Computed properties of BiSAt (P21/m)

The starting structure is a guess, made by putting other elements into another crystal's structure, with its cell estimated from like compounds, by learned potentials and a fit to DFT's volumes.

r2SCAN+D3(BJ): meta-GGA DFT (our DFT code), gave the structure
HSE06+D3(BJ): hybrid DFT (our DFT code), relaxed for itself

Computing times, on virtual CPUs of a shared AMD EPYC server
Method | k-points | One run
r2SCAN+D3(BJ) (our DFT code) | 3×6×4 | 66 s on 1 CPU
r2SCAN+D3(BJ) (VASP) | 3×6×4 | not given
r2SCAN+rVV10 (VASP) | 3×6×4 | not given
PBE0 (PySCF) | 2×3×2 | not given
HSE06+D3(BJ) (our DFT code) | 2×4×2 | 94 s on 1 CPU
One run is the wall time to compute the 6-atom cell from scratch, at fixed geometry with those k-points, plus any analysis of its bands, orbitals and charges, which differs between methods. Semilocal runs correct the energies, forces and stresses of HSE06+D3(BJ) (our DFT code) for a coarse k-mesh, and a single run's time leaves them out.

Spin-orbit coupling is left out of the properties listed below, though the crystal holds Bi. The formation energy's elemental references include the S8 molecule. Spin-orbit coupling splits the 6p bands of At by 2 eV or more, so the gaps, masses and densities of states of a method without it are rough. HSE06+D3(BJ) (our DFT code): In tests on layered crystals, this functional made a layer's own lattice about 1% too small, and put the layers about 3% too close. The HSE06+D3(BJ) k-mesh is coarse, which can put its gap about 0.05 eV off.

Band gap (eV): r2SCAN+D3(BJ) gives 1.62, HSE06+D3(BJ) gives 1.72
Formation energy (eV/atom): r2SCAN+D3(BJ) gives −0.567, HSE06+D3(BJ) gives −0.551
Volume per atom (Å³): r2SCAN+D3(BJ) gives 36.44, HSE06+D3(BJ) gives 33.63

In r2SCAN+D3(BJ) the gap is indirect; the valence edge is mainly At p and S p; the conduction edge is mainly Bi p. PBE0 typically makes a semiconductor's gap 0.5 eV too wide. The hybrid PBE0 in the program PySCF disagrees on the band gap, giving 2.52 eV. BEEF-vdW in the program VASP disagrees on the volume per atom, giving 40.77 Å³.

At 0 K, r2SCAN+D3(BJ) finds no imaginary vibration at the zone centre, though BEEF-vdW in the program VASP finds almost no stiffness against one strain.

The crystal is monoclinic (P21/m). Its primitive cell in extended XYZ format, in Å:
6
Lattice="-0.7673 0 7.3408 0 -4.2015 0 7.0878 0 0.0101" pbc="T T T"
S 4.914 -3.151 6.651
S 1.407 -1.05 0.7
Bi -0.099 -3.151 1.621
Bi 6.419 -1.05 5.73
At 1.61 -3.151 4.577
At 4.71 -1.05 2.774